Relaxed structures: amorphous SiO2/HfO2 with an oxide layer of 75% Ba and 25% Be

Each slab has the added oxide between SiO2 below and HfO2 above. Learned potentials melted, quenched and relaxed it. DFT then relaxed only its middle, for up to 12 steps.

A slab (Ba6Be2Hf24O104Si24), relaxed in r2SCAN:
160
Lattice="10.5 0 0 0 10.5 0 0 0 29" pbc="T T F"
O 8.038 7.598 5.143
O 1.297 8.131 5.229
O 9.515 9.741 5.166
O 1.614 5.299 5.346
O 1.598 0.231 5.393
O 8.597 4.931 5.529
O 2.584 2.646 5.643
O 6.602 9.758 5.622
Si 0.568 9.525 5.726
Si 8.099 9.102 5.773
O 4.185 0.449 6.104
O 0.085 3.268 6.141
Si 8.619 6.443 6.107
Si 1.216 6.733 6.069
Si 2.69 1.112 6.226
Si 1.607 3.85 6.151
O 10.165 6.702 6.509
Si 9.147 3.828 6.604
O 7.977 2.748 6.77
Si 5.559 10.349 6.762
O 2.138 6.81 7.404
O 8.351 9.051 7.385
O 0.426 9.484 7.353
O 6.371 1.012 7.509
O 7.773 6.522 7.48
O 2.039 4.202 7.669
O 2.243 1.185 7.795
O 9.152 0.88 7.97
Si 7.746 1.691 7.966
O 5.19 9.317 7.994
O 9.245 4.48 8.113
Si 9.56 9.828 8.14
O 4.436 2.972 8.368
Si 2.451 5.575 8.417
O 6.657 4.666 8.74
Si 8.066 5.465 8.66
O 4.051 5.562 8.663
Si 3.274 1.922 8.932
Si 5.086 4.325 9.066
O 4.043 0.651 9.564
O 7.551 2.052 9.557
O 9.828 9.367 9.639
Si 4.953 9.821 9.556
O 1.501 5.736 9.693
O 8.54 6.1 10.044
O 2.467 2.633 10.118
O 6.373 10.24 10.223
O 4.159 8.728 10.472
Ba 10.228 2.773 10.604
O 5.147 4.063 10.641
Si 7.112 1.063 10.891
Si 9.412 9.547 11.187
O 8.62 0.451 11.295
Si 1.756 5.936 11.278
O 6.447 6.721 11.535
Si 8.056 6.717 11.48
Be 2.691 2.207 11.622
O 2.018 7.504 11.594
O 8.594 8.241 11.635
O 3.111 5.229 11.664
Si 3.376 8.384 11.861
Si 4.3 4.215 11.993
O 0.522 5.207 11.973
O 1.493 1.393 12.053
O 6.477 1.785 12.109
O 0.201 9.626 12.141
O 3.729 2.839 12.562
O 2.821 9.692 12.65
O 8.688 5.85 12.656
Si 1.386 0.031 12.88
O 9.459 3.299 12.886
O 4.367 7.596 12.881
Si 5.676 6.599 12.986
O 5.184 5.02 13.106
Si 9.876 4.8 13.158
O 6.662 6.953 14.146
O 1.062 0.103 14.42
Ba 10.21 7.915 14.405
Ba 5.995 2.76 14.578
O 10.379 5.294 14.564
O 8.179 8.899 15.543
Ba 9.219 0.867 15.7
Ba 3.418 9.535 15.718
O 6.434 0.644 16.002
O 6.559 4.961 16.108
Hf 7.335 6.885 16.097
O 1.288 8.281 16.135
Be 6.941 9.622 16.216
O 5.903 8.3 16.455
Ba 0.632 4.705 16.999
O 9.064 6.59 17.174
O 9.973 2.467 17.667
O 4.923 2.852 17.663
O 2.187 2.658 17.875
O 7.434 2.824 17.892
O 10.127 10.134 17.874
Hf 6.183 4.45 18.021
O 1.966 6.623 18.003
O 7.405 9.921 17.975
O 4.808 10.031 18.026
O 2.165 10.088 17.973
Hf 0.915 8.389 18.074
Hf 6.076 1.204 18.197
O 6.753 6.534 18.157
Hf 0.843 1.228 18.467
Hf 6.016 8.412 18.516
O 4.453 4.961 18.975
Hf 3.439 3.038 19.34
O 9.737 4.756 19.27
Hf 8.623 6.394 19.29
Hf 8.793 2.95 19.427
O 9.804 8.071 19.374
Hf 3.116 6.381 19.549
Hf 8.787 9.96 19.51
O 4.434 8.045 19.582
Hf 3.448 10.04 19.561
O 4.613 1.33 19.681
O 7.274 4.611 19.84
O 7.353 1.15 19.883
O 9.916 1.222 19.918
O 2 8.348 19.943
O 2.134 1.206 20.026
O 2.161 4.627 20.009
O 7.375 8.29 20
O 3.256 2.957 21.616
O 8.508 2.956 21.619
O 3.259 6.457 21.612
O 8.511 6.455 21.618
O 3.259 9.957 21.613
O 8.509 9.956 21.618
O 0.729 2.957 21.81
O 5.979 2.954 21.809
O 0.73 6.457 21.809
O 5.983 6.455 21.809
O 0.73 9.956 21.806
O 5.981 9.957 21.81
Hf 1.845 1.208 22.097
Hf 7.096 1.207 22.102
Hf 1.844 4.708 22.096
Hf 7.096 4.705 22.1
Hf 1.846 8.207 22.095
Hf 7.097 8.206 22.099
Hf 4.508 2.954 23.2
Hf 9.759 2.956 23.204
Hf 4.509 6.455 23.197
Hf 9.76 6.456 23.202
Hf 4.509 9.955 23.199
Hf 9.762 9.955 23.201
O 0.407 1.205 23.623
O 3.213 1.208 23.572
O 5.656 1.205 23.627
O 8.465 1.208 23.577
O 0.406 4.707 23.625
O 3.212 4.711 23.571
O 5.654 4.704 23.622
O 8.463 4.708 23.576
O 0.407 8.207 23.622
O 3.214 8.21 23.569
O 5.656 8.205 23.622
O 8.465 8.209 23.575

A slab (Ba6Be2Hf24O104Si24), relaxed in r2SCAN:
160
Lattice="10.5 0 0 0 10.5 0 0 0 29" pbc="T T F"
O 3.55 8.438 5.116
O 6.117 7.909 5.178
O 8.722 7.001 5.349
O 0.806 8.001 5.31
O 2.307 5.9 5.557
Si 2.321 7.546 5.738
O 5.354 0.035 5.775
O 6.654 5.325 5.818
Si 4.986 8.916 5.803
Si 7.18 6.887 5.908
O 6.625 2.439 6.18
Si 10.06 7.42 6.215
O 7.717 10.283 6.644
Si 6.469 0.862 6.7
O 0.992 3.598 6.751
Si 6.401 3.985 6.761
Si 1.484 5.181 6.806
O 0.138 6.085 6.975
O 4.889 4.062 7.33
O 9.618 8.591 7.266
O 7.299 7.582 7.394
O 2.421 7.739 7.353
O 4.834 8.659 7.409
Si 8.091 9.01 7.631
O 7.447 4.266 7.96
O 2.571 5.163 8.031
Si 1.266 2.675 8.086
O 0.709 1.144 8.198
Si 3.432 8.661 8.203
O 2.777 10.134 8.196
O 6.251 1.048 8.325
O 2.889 2.609 8.277
Si 3.678 4.028 8.397
Si 1.55 0.131 9.105
O 7.451 9.342 9.064
O 0.683 3.562 9.334
Si 7.841 4.633 9.541
Si 7.17 0.334 9.646
O 0.453 9.548 9.597
O 8.517 6.041 9.654
O 3.546 8.071 9.657
O 4.108 4.494 9.822
Ba 0.374 6.798 9.826
O 8.751 0.581 10.147
O 8.772 3.415 10.207
O 2.1 0.9 10.403
O 6.551 4.652 10.594
Si 10.327 3.635 10.732
Si 9.763 9.89 10.754
Si 5.034 5 11.012
O 6.35 0.343 11.056
Si 3.572 7.589 11.208
O 9.208 8.486 11.157
O 4.939 6.638 11.292
O 10.373 4.947 11.622
O 2.277 6.788 11.583
Si 1.319 1.111 11.811
O 0.474 2.499 11.765
O 0.159 10.496 11.98
O 3.651 8.966 12.067
O 4.398 4.189 12.223
Ba 7.62 7.03 12.381
Si 6.459 0.496 12.715
O 2.501 0.904 12.897
O 6.855 1.956 13.207
Si 3.489 10.095 13.231
O 7.607 9.931 13.35
O 5.017 0.127 13.373
Ba 8.885 3.752 13.668
Si 4.77 4.471 13.786
O 6.253 5.134 13.819
Ba 1.575 6.711 14.014
O 9.404 6.257 14.445
Be 6.217 2.534 14.522
O 4.779 3.007 14.523
O 2.771 9.466 14.52
O 3.607 5.274 14.56
O 9.286 1.176 14.689
Si 8.495 10.268 14.736
O 9.623 9.149 15.245
O 7.152 2.976 15.642
Ba 2.488 2.875 15.738
O 7.459 0.028 15.985
O 7.206 7.639 16.037
Be 3.333 9.52 15.964
Hf 9.064 7.212 16.099
O 10.127 3.159 16.167
O 4.698 9.024 16.19
Hf 8.536 1.919 16.545
O 1.316 5.18 16.643
Ba 5.704 5.324 16.579
O 1.227 7.712 16.62
Hf 0.463 9.593 17.04
O 2.435 10.235 17.087
Hf 6.278 9.064 17.228
O 4.036 3.449 17.526
O 9.784 0.639 17.628
O 9.091 5.855 17.614
Si 1.773 6.456 17.55
Hf 10.406 4.162 17.839
O 3.336 6.599 17.894
O 9.512 8.412 17.896
O 8.459 3.22 18.164
O 1.464 3.253 18.643
O 5.941 7.597 18.552
O 4.864 10.219 18.63
O 7.4 10.197 18.664
O 0.832 6.283 18.907
O 0.844 9.773 19.098
Hf 2.884 10.141 19.161
Hf 3.406 3.308 19.291
O 5.882 4.991 19.312
Hf 9.491 6.851 19.446
O 5.72 2.254 19.541
Hf 9.314 10.321 19.485
Hf 4.522 6.697 19.588
Hf 7.22 3.623 19.688
Hf 6.101 0.43 19.978
O 3.135 1.391 20.074
O 8.605 5.148 20.134
O 3.393 8.461 20.108
O 8.236 1.466 20.202
O 3.32 5.107 20.163
O 8.683 8.546 20.222
O 4.655 3.343 21.772
O 9.904 3.34 21.77
O 4.656 6.832 21.77
O 9.904 6.837 21.77
O 4.658 10.333 21.766
O 9.91 10.335 21.77
O 2.125 3.335 21.961
O 7.376 3.337 21.964
O 2.126 6.834 21.961
O 7.377 6.835 21.966
O 2.131 10.336 21.968
O 7.381 10.334 21.959
Hf 8.494 1.587 22.246
Hf 3.245 8.584 22.248
Hf 3.242 1.587 22.251
Hf 3.245 5.086 22.253
Hf 8.494 5.086 22.253
Hf 8.497 8.585 22.252
Hf 0.656 3.336 23.355
Hf 5.907 3.335 23.357
Hf 0.658 6.835 23.355
Hf 5.907 6.833 23.358
Hf 0.657 10.334 23.357
Hf 5.91 10.333 23.35
O 4.611 1.588 23.722
O 9.858 1.589 23.723
O 4.612 5.093 23.731
O 9.863 5.093 23.728
O 4.614 8.586 23.721
O 9.864 8.587 23.727
O 1.801 1.587 23.78
O 7.052 1.583 23.771
O 1.805 5.083 23.778
O 7.056 5.082 23.782
O 1.807 8.583 23.778
O 7.057 8.587 23.779

A slab (Ba6Be2Hf24O104Si24), relaxed in r2SCAN:
160
Lattice="10.5 0 0 0 10.5 0 0 0 29" pbc="T T F"
O 10.174 3.996 5.163
O 0.719 6.55 5.231
O 10.313 9.225 5.324
O 7.575 3.194 5.465
O 2.319 4.42 5.542
O 6.128 1.006 5.641
O 9.475 1.37 5.555
O 4.923 3.544 5.816
Si 0.816 5 5.796
Si 9.132 2.937 5.872
Si 0.765 8.012 5.935
O 2.261 8.677 5.995
Si 6.217 2.586 6.142
O 4.152 6.164 6.084
Si 10.264 0.127 6.208
O 5.412 8.695 6.218
Si 3.755 4.588 6.315
O 3.888 0.28 6.395
O 1.303 0.606 6.424
Si 5.433 10.312 6.536
Si 2.505 10.096 6.797
Si 4.936 7.294 6.961
O 0.504 5.069 7.394
O 6.242 6.45 7.408
O 9.269 3.171 7.476
O 0.287 7.834 7.479
O 9.679 10.195 7.671
O 6.409 2.52 7.768
O 8.171 8.088 7.829
O 3.454 4.271 7.878
O 6.099 10.469 8.018
Si 9.619 8.668 8.229
Si 9.75 4.507 8.261
O 4.032 7.667 8.265
O 8.523 5.543 8.387
Si 7.463 6.754 8.4
O 2.544 9.824 8.389
Si 6.594 1.3 8.829
O 3.592 1.808 9.057
Si 3.353 3.407 9.222
Si 3.446 8.791 9.263
O 8.143 1.317 9.36
O 10.025 4.282 9.822
O 9.725 8.455 9.808
O 1.923 3.514 9.941
O 7.041 6.964 9.971
O 4.446 9.823 10.01
O 5.793 1.417 10.226
O 4.444 4.055 10.2
Si 4.223 0.94 10.31
O 2.819 7.933 10.446
Si 0.549 3.47 10.736
Si 8.847 1.413 10.815
O 10.408 1.965 10.863
Si 9.829 8.996 11.323
O 8.984 10.4 11.386
Si 6.826 6.531 11.539
O 0.926 9.251 11.505
O 3.546 1.064 11.723
Si 4.638 4.574 11.703
O 5.258 6.062 11.655
O 8.005 2.417 11.765
Si 1.996 8.034 11.837
O 7.7 5.141 11.869
O 1.427 6.516 11.932
O 0.726 4.083 12.233
O 5.667 3.558 12.433
Si 7.284 3.673 12.531
O 9.478 7.992 12.509
O 3.286 4.627 12.55
O 6.998 7.676 12.646
Si 1.818 5.213 12.854
Ba 5.044 9.528 12.881
Ba 1.356 0.809 13.222
O 2.743 8.53 13.158
O 7.717 3.636 14.058
Ba 9.475 5.516 14.156
Hf 8.465 8.72 14.189
O 9.342 10.368 14.15
O 1.565 5.611 14.359
O 1.861 2.697 14.634
O 6.748 9.448 14.809
Ba 7.633 1.438 15.381
O 4.499 0.088 15.577
O 9.298 7.713 15.762
Ba 2.32 7.855 15.762
Be 5.557 9.278 15.856
O 10.036 4.169 16.213
O 4.849 7.838 16.203
Hf 1.059 2.824 16.298
O 10.403 1.241 16.43
Ba 4.651 4.698 16.468
O 5.651 2.378 17.262
Hf 4.443 0.761 17.436
O 2.621 5.78 17.392
O 5.976 9.726 17.395
O 2.739 2.179 17.451
O 7.979 6.007 17.664
Be 4.874 8.406 17.672
O 8.233 2.534 17.818
Hf 9.371 7.731 17.807
O 3.471 9.39 17.906
O 8.612 9.676 17.861
Hf 9.278 4.407 18.047
O 0.71 8.481 18.068
Hf 9.575 0.952 18.248
O 0.273 3.061 18.542
O 10.443 5.994 18.626
O 5.705 4.481 18.928
O 5.683 7.763 18.948
Hf 6.645 2.618 19.124
Hf 1.898 5.965 19.151
Hf 6.932 9.624 19.195
O 0.679 0.588 19.286
O 5.703 0.808 19.294
Hf 6.772 6.11 19.332
Hf 2.026 9.462 19.258
Hf 1.963 2.35 19.352
O 8.229 7.787 19.672
O 3.104 0.738 19.785
O 8.191 0.796 19.794
O 2.727 4.207 19.761
O 8.139 4.281 19.784
O 2.764 7.647 19.821
O 1.723 2.497 21.415
O 6.974 2.499 21.419
O 1.715 5.983 21.418
O 6.965 5.983 21.419
O 1.722 9.487 21.417
O 6.974 9.487 21.418
O 4.248 2.492 21.612
O 9.498 2.489 21.61
O 4.241 5.991 21.619
O 9.491 5.985 21.614
O 4.244 9.488 21.613
O 9.498 9.483 21.606
Hf 3.133 0.741 21.901
Hf 8.384 0.736 21.9
Hf 3.127 4.239 21.904
Hf 8.374 4.235 21.905
Hf 3.127 7.738 21.905
Hf 8.379 7.734 21.902
Hf 0.465 2.488 22.997
Hf 5.716 2.491 23.002
Hf 0.46 5.983 23.001
Hf 5.711 5.989 23.005
Hf 0.464 9.484 22.997
Hf 5.714 9.488 22.999
O 1.756 0.74 23.366
O 4.567 0.739 23.427
O 7.007 0.741 23.366
O 9.817 0.734 23.424
O 1.751 4.237 23.375
O 4.56 4.239 23.434
O 7.001 4.239 23.381
O 9.81 4.235 23.431
O 1.752 7.736 23.372
O 4.563 7.743 23.435
O 7.004 7.736 23.37
O 9.813 7.737 23.43

A slab (Ba6Be2Hf24O104Si24), relaxed in r2SCAN:
160
Lattice="10.5 0 0 0 10.5 0 0 0 29" pbc="T T F"
O 3.506 0.895 5.077
O 6.03 0.002 5.204
O 0.724 1.404 5.228
O 8.492 1.073 5.305
O 3.828 8.836 5.516
Si 4.524 10.298 5.74
Si 2.151 1.126 5.96
Si 9.848 1.529 6.085
O 7.426 4.479 6.133
O 1.508 7.546 6.078
Si 7.138 0.727 6.15
O 4.62 3.964 6.189
O 1.972 4.996 6.286
O 9.909 5.659 6.368
O 9.697 3.078 6.491
Si 2.565 8.672 6.56
O 6.497 2.115 6.721
O 1.912 10.171 6.682
Si 6.124 3.7 6.792
Si 8.919 4.444 6.839
Si 0.924 6.165 6.752
O 2.488 2.455 6.856
Si 3.104 3.962 6.857
O 7.571 10.186 7.334
O 4.598 0.019 7.378
O 9.974 0.565 7.398
O 3.237 8.404 8.035
Si 8.942 10.105 8.216
O 6.092 4.233 8.336
O 3.309 4.565 8.322
O 0.801 6.593 8.321
O 8.658 4.427 8.458
O 9.435 8.549 8.45
Si 4.135 9.627 8.663
O 0.694 4.229 8.934
Si 10.423 7.564 9.274
O 5.361 8.895 9.432
Si 2.208 4.437 9.544
O 8.729 0.337 9.632
Si 9.785 4.805 9.602
O 3.334 0.053 9.714
O 6.753 2.044 9.858
Si 6.245 3.615 9.876
O 9.61 6.377 10.036
O 0.827 8.532 10.17
O 2.409 3.1 10.458
O 2.238 5.722 10.523
O 4.83 3.626 10.63
Si 7.604 0.93 10.696
O 7.194 4.481 10.886
O 9.872 4.01 11.004
Si 5.7 8.953 11.014
Ba 0.271 1.489 11.068
O 6.783 10.12 11.201
Si 3.391 0.037 11.352
Si 3.654 3.06 11.595
O 6.078 7.571 11.73
Si 0.878 8.867 11.79
O 4.386 9.393 11.847
O 3.868 1.459 11.871
O 8.439 1.455 11.91
O 1.936 10.16 11.908
Si 2.18 6.116 12.109
O 10.034 9.459 12.3
O 1.574 7.584 12.418
O 3.729 6.354 12.524
Si 10.104 4.405 12.616
Si 7.302 4.526 12.551
O 0.997 5.211 12.802
O 3.308 3.812 12.902
O 8.753 5.293 12.926
Si 5.224 6.808 12.94
O 6.134 5.479 13.153
O 10.102 2.977 13.32
O 7.29 3.165 13.341
Be 8.55 2.156 13.442
Ba 8.1 9.38 13.967
O 5.189 7.549 14.339
O 8.618 1.183 14.633
Ba 3.704 4.987 15.277
Be 4.518 8.567 15.471
Ba 0.701 1.309 15.561
Ba 7.612 6.213 15.721
O 3.001 8.707 15.762
Ba 6.397 1.431 15.898
O 9.193 8.427 15.879
O 5.735 9.334 16.044
O 5.93 4.106 16.126
O 2.415 3.145 16.264
O 4.335 7.481 17.657
O 0.679 7.583 17.675
Hf 2.438 8.703 17.664
O 0.688 10.156 17.708
O 0.291 2.358 17.84
O 7.495 7.656 17.797
Hf 9.435 8.766 17.781
O 7.686 10.225 17.828
O 3.963 4.8 17.977
O 0.473 4.886 17.992
O 7.786 5.022 17.959
O 4.006 10.048 18.023
Hf 2.135 3.676 18.122
Hf 5.889 3.889 18.072
Hf 5.862 8.934 18.074
O 7.558 2.495 18.169
O 4.967 2.179 18.386
Hf 9.311 3.624 18.554
Hf 0.611 0.914 19.394
O 2.354 2.138 19.369
Hf 4.11 6.334 19.399
Hf 0.671 6.39 19.394
O 2.451 7.488 19.43
Hf 3.972 0.857 19.487
Hf 7.784 0.889 19.454
Hf 7.611 6.439 19.473
O 9.387 7.466 19.463
O 5.837 7.538 19.703
O 9.407 10.158 19.811
O 5.917 10.385 19.838
O 9.402 2.177 19.914
O 2.302 4.983 19.908
O 5.894 4.958 19.857
O 2.252 10.201 19.946
O 9.35 4.99 20.002
O 0.613 0.887 21.575
O 4.108 0.885 21.579
O 7.611 0.886 21.581
O 0.614 6.136 21.571
O 4.099 6.136 21.571
O 7.604 6.135 21.567
O 0.613 3.609 21.773
O 4.111 3.609 21.772
O 7.615 3.61 21.769
O 0.607 8.861 21.766
O 4.106 8.86 21.772
O 7.608 8.86 21.763
Hf 2.361 4.727 22.059
Hf 5.861 4.726 22.053
Hf 9.364 4.724 22.056
Hf 2.357 9.977 22.06
Hf 5.858 9.977 22.063
Hf 9.359 9.977 22.059
Hf 0.613 2.138 23.163
Hf 4.112 2.14 23.162
Hf 7.613 2.143 23.162
Hf 0.607 7.391 23.156
Hf 4.104 7.387 23.157
Hf 7.606 7.39 23.152
O 2.36 0.846 23.534
O 5.861 0.847 23.536
O 9.366 0.847 23.532
O 2.358 6.097 23.533
O 5.854 6.096 23.522
O 9.357 6.099 23.523
O 2.364 3.289 23.59
O 5.865 3.289 23.582
O 9.362 3.29 23.589
O 2.353 8.54 23.586
O 5.859 8.537 23.584
O 9.354 8.539 23.583

A slab (Ba6Be2Hf24O104Si24), relaxed in r2SCAN:
160
Lattice="10.5 0 0 0 10.5 0 0 0 29" pbc="T T F"
O 4.682 3.587 5.247
O 3.889 1.062 5.331
O 5.248 6.187 5.324
O 7.399 4.626 5.359
O 4.439 8.883 5.421
O 2.062 2.992 5.684
Si 5.783 4.693 5.742
O 0.279 1.008 5.763
O 9.86 3.636 5.935
Si 3.622 2.554 5.97
O 8.658 9.953 6.02
O 9.553 6.292 6.093
Si 5.192 7.603 6.119
Si 4.602 10.347 6.128
O 6.201 0.14 6.296
Si 0.587 2.57 6.256
Si 8.778 4.847 6.259
O 6.732 8.081 6.396
O 0.325 8.695 6.53
Si 10.162 10.208 6.561
Si 7.301 9.563 6.798
Si 10.303 7.266 7.184
O 5.727 4.439 7.335
O 4.367 7.405 7.489
O 3.867 2.398 7.59
O 4.069 10.345 7.673
O 8.222 4.952 7.806
O 1.017 6.368 7.8
O 0.714 2.523 7.871
O 10.142 0.188 8.115
O 9.318 7.638 8.429
O 7.586 9.566 8.401
Si 6.739 4.906 8.492
Si 4.22 1.172 8.616
Si 10.347 1.604 8.882
O 3.32 5.614 9.036
Si 4.479 6.776 8.963
O 5.999 6.221 9.125
O 5.721 1.447 9.245
Si 1.706 5.899 9.258
Si 8.482 8.643 9.409
O 8.979 2.133 9.595
O 6.689 3.887 9.698
O 3.222 1.233 9.851
O 1.023 4.585 9.927
O 4.151 7.886 10.066
O 1.891 9.445 10.132
O 9.624 9.437 10.228
O 0.59 1.116 10.256
Si 6.096 2.567 10.361
O 1.759 6.989 10.477
O 7.516 7.999 10.509
Si 0.523 10.051 10.707
Si 2.75 8.272 10.832
O 4.739 2.851 11.23
Si 8.899 2.189 11.264
Si 3.389 1.847 11.354
O 7.261 2.321 11.476
Si 0.975 3.996 11.481
O 2.126 2.809 11.654
O 9.959 3.34 11.703
Si 7.005 8.329 12.062
O 5.884 9.488 12.097
O 9.05 0.987 12.35
O 3.194 8.558 12.34
O 0.441 9.837 12.321
O 3.715 0.712 12.42
Ba 4.031 5.689 12.368
O 1.323 5.034 12.615
O 6.549 6.937 12.746
O 8.405 8.906 12.759
Be 4.491 9.687 12.758
Si 9.454 10.07 13.068
Ba 5.817 1.773 13.906
O 4.215 3.732 14.085
Be 6.312 6.817 14.334
O 4.659 9.872 14.422
O 4.703 6.563 14.638
Ba 2.004 9.912 14.563
O 9.742 10.172 14.627
Ba 1.004 3.866 14.905
O 6.866 5.417 15.08
O 6.871 8.08 15.143
Hf 4.625 4.858 15.588
O 8.802 3.667 15.732
O 1.976 1.689 15.887
O 2.708 5.19 16.046
O 1.509 7.883 16.018
Hf 5.69 9.328 15.995
Si 7.456 4.372 16.146
Ba 9.348 7.524 16.112
O 6.634 0.575 16.408
O 6.117 3.388 16.412
Ba 9.402 1.274 16.698
Hf 2.407 6.774 17.237
O 4.62 8.15 17.379
O 4.207 0.22 17.613
O 7.568 5.286 17.573
O 7.376 8.471 17.612
O 0.915 10.381 17.638
Hf 2.33 1.403 17.739
O 4.574 5.615 17.719
O 0.707 5.856 17.74
Hf 5.84 1.69 17.999
O 3.914 2.764 18.065
Hf 6.118 6.918 18.161
O 7.852 2.399 18.305
O 0.919 2.776 18.347
O 2.455 8.163 18.951
O 9.602 8.2 19.011
Hf 0.74 4.516 19.168
Hf 4.192 9.361 19.178
Hf 7.651 4.056 19.31
Hf 4.35 4.303 19.259
Hf 0.737 9.332 19.268
Hf 7.926 9.291 19.371
O 6.082 0.216 19.512
O 5.873 3.021 19.595
O 9.431 0.13 19.731
O 2.551 0.187 19.74
O 2.558 5.212 19.724
O 6.094 5.5 19.749
O 5.91 8.14 19.684
O 9.407 5.024 19.769
O 0.747 4.22 21.398
O 4.246 4.22 21.398
O 7.741 4.222 21.401
O 0.757 9.47 21.395
O 4.258 9.47 21.399
O 7.752 9.472 21.395
O 0.75 1.499 21.588
O 4.251 1.498 21.595
O 7.75 1.502 21.592
O 0.751 6.749 21.593
O 4.253 6.749 21.595
O 7.752 6.75 21.593
Hf 2.5 0.385 21.878
Hf 6.001 0.385 21.881
Hf 9.5 0.387 21.874
Hf 2.501 5.636 21.879
Hf 6 5.634 21.883
Hf 9.5 5.636 21.881
Hf 0.747 2.971 22.982
Hf 4.247 2.973 22.984
Hf 7.747 2.972 22.985
Hf 0.754 8.223 22.98
Hf 4.255 8.223 22.985
Hf 7.754 8.223 22.982
O 9.503 9.518 23.348
O 2.495 1.828 23.404
O 5.999 1.825 23.409
O 9.499 1.824 23.405
O 2.496 4.27 23.356
O 5.99 4.267 23.359
O 9.493 4.267 23.355
O 2.502 7.079 23.404
O 6.005 7.075 23.41
O 9.504 7.077 23.409
O 2.505 9.521 23.356
O 6.006 9.519 23.358

A slab (Ba6Be2Hf24O104Si24), relaxed in r2SCAN:
160
Lattice="10.5 0 0 0 10.5 0 0 0 29" pbc="T T F"
O 6.951 3.549 5.15
O 6.337 0.711 5.22
O 4.456 2.57 5.521
O 8.089 6.135 5.476
O 9.718 8.455 5.532
Si 6.037 2.273 5.661
O 7.079 8.586 5.702
O 1.895 8.942 5.684
O 0.237 0.528 5.827
Si 7.242 4.876 6.122
Si 8.378 7.651 6.068
Si 0.393 9.435 6.126
Si 6.135 9.835 6.141
O 2.039 2.406 6.157
O 3.613 6.975 6.212
O 4.548 9.423 6.191
O 5.799 5.492 6.516
Si 3.227 8.515 6.539
O 9.952 2.892 6.648
Si 0.662 1.818 6.733
Si 3.451 2.865 6.776
O 3.433 4.455 7.058
Si 4.321 5.8 7.082
O 6.229 2.314 7.259
O 8.01 4.345 7.467
O 6.647 10.227 7.639
O 8.595 7.397 7.655
O 0.296 9.447 7.739
Si 8.977 3.139 7.931
O 2.76 8.645 8.113
O 3.767 2.085 8.194
Si 6.831 1.205 8.26
O 0.946 1.65 8.344
O 8.358 1.677 8.362
O 4.397 6.359 8.578
Si 1.286 8.733 8.8
O 0.512 7.299 8.977
Si 9.34 7.681 9.083
O 9.822 3.498 9.268
O 5.991 1.422 9.611
Si 4.468 2.178 9.685
Si 0.471 2.408 9.713
O 4.901 3.793 9.709
O 9.266 9.224 9.71
Si 4.649 5.369 9.935
O 8.465 6.792 10.069
O 1.299 9.57 10.175
O 1.582 3.305 10.476
O 10.302 1.208 10.603
O 6.015 5.952 10.602
O 3.171 5.534 10.693
Si 10.293 10.075 10.673
O 3.844 1.577 10.986
Si 7.368 6.692 11.287
Si 1.963 4.606 11.403
O 0.578 5.449 11.613
Ba 3.963 8.302 11.672
Ba 6.851 2.891 11.986
O 6.812 8.001 11.957
O 9.917 9.67 12.173
O 8.357 5.718 12.259
O 2.572 4.162 12.833
O 5.235 4.477 12.779
Si 9.942 5.807 12.752
O 1.886 9.076 12.917
O 10.285 7.31 13.306
Si 0.367 8.907 13.305
Si 3.917 4.832 13.567
O 3.651 6.481 13.599
Ba 3.441 0.899 13.856
O 6.072 1.392 13.972
O 10.13 4.766 13.976
O 8.261 2.866 14.146
O 4.506 8.915 14.149
Ba 7.16 9.486 14.188
O 10.363 9.47 14.722
Si 4.202 7.487 14.848
Be 6.928 2.315 14.856
Si 9.536 3.506 14.913
O 0.14 2.326 15.147
O 3.995 4.303 15.104
O 5.686 6.839 15.247
O 2.086 0.151 15.987
O 6.566 3.299 16.033
O 8.298 0.201 16.053
O 3.153 7.338 16.058
Hf 10.443 0.547 16.186
Hf 5.65 5.069 16.156
Ba 0.048 7.115 16.186
O 9.166 4.229 16.319
Ba 2.713 3.299 17.309
O 4.356 5.402 17.616
O 9.932 9.49 17.558
O 9.295 1.719 17.734
Hf 7.957 3.364 17.802
O 6.907 5.206 17.818
O 1.475 5.545 17.792
O 1.153 1.332 17.889
O 1.599 8.454 17.912
Hf 2.631 10.297 17.883
O 6.824 1.647 18.012
O 7.33 8.474 18.143
Hf 8.085 10.465 18.067
Hf 3.011 6.992 18.171
O 4.171 8.865 18.196
O 4.038 1.113 18.274
Be 8.028 7.23 18.859
O 9.555 6.955 18.956
O 9.492 3.765 19.157
Hf 0.021 1.865 19.427
O 4.371 3.506 19.418
Hf 5.524 5.114 19.421
Hf 0.366 5.247 19.441
Hf 5.686 8.506 19.435
Hf 0.219 8.826 19.394
Hf 5.465 1.819 19.454
O 9.417 0.023 19.733
O 4.4 6.84 19.687
O 6.886 3.454 19.847
O 1.653 10.281 19.845
O 6.483 10.377 19.834
O 1.406 3.442 19.865
O 6.957 6.848 19.933
O 1.58 6.952 19.939
O 0.392 1.67 21.543
O 5.64 1.671 21.55
O 0.392 5.171 21.544
O 0.392 8.67 21.545
O 5.642 8.669 21.55
O 5.641 5.17 21.55
O 2.919 1.665 21.745
O 8.167 1.665 21.745
O 2.919 5.166 21.744
O 8.168 5.166 21.745
O 2.92 8.666 21.742
O 8.17 8.665 21.746
Hf 1.807 3.415 22.028
Hf 7.055 3.416 22.034
Hf 1.806 6.915 22.028
Hf 7.056 6.915 22.034
Hf 1.807 10.415 22.029
Hf 7.056 10.414 22.034
Hf 4.392 1.664 23.135
Hf 9.644 1.665 23.129
Hf 4.391 5.165 23.134
Hf 9.643 5.165 23.13
Hf 4.391 8.664 23.133
Hf 9.644 8.664 23.132
O 0.439 3.417 23.5
O 5.688 3.417 23.508
O 0.44 6.918 23.502
O 5.687 6.918 23.508
O 0.439 10.419 23.502
O 5.687 10.417 23.506
O 3.246 3.416 23.556
O 8.499 3.416 23.556
O 3.246 6.915 23.555
O 8.498 6.914 23.558
O 3.247 10.415 23.556
O 8.499 10.415 23.557
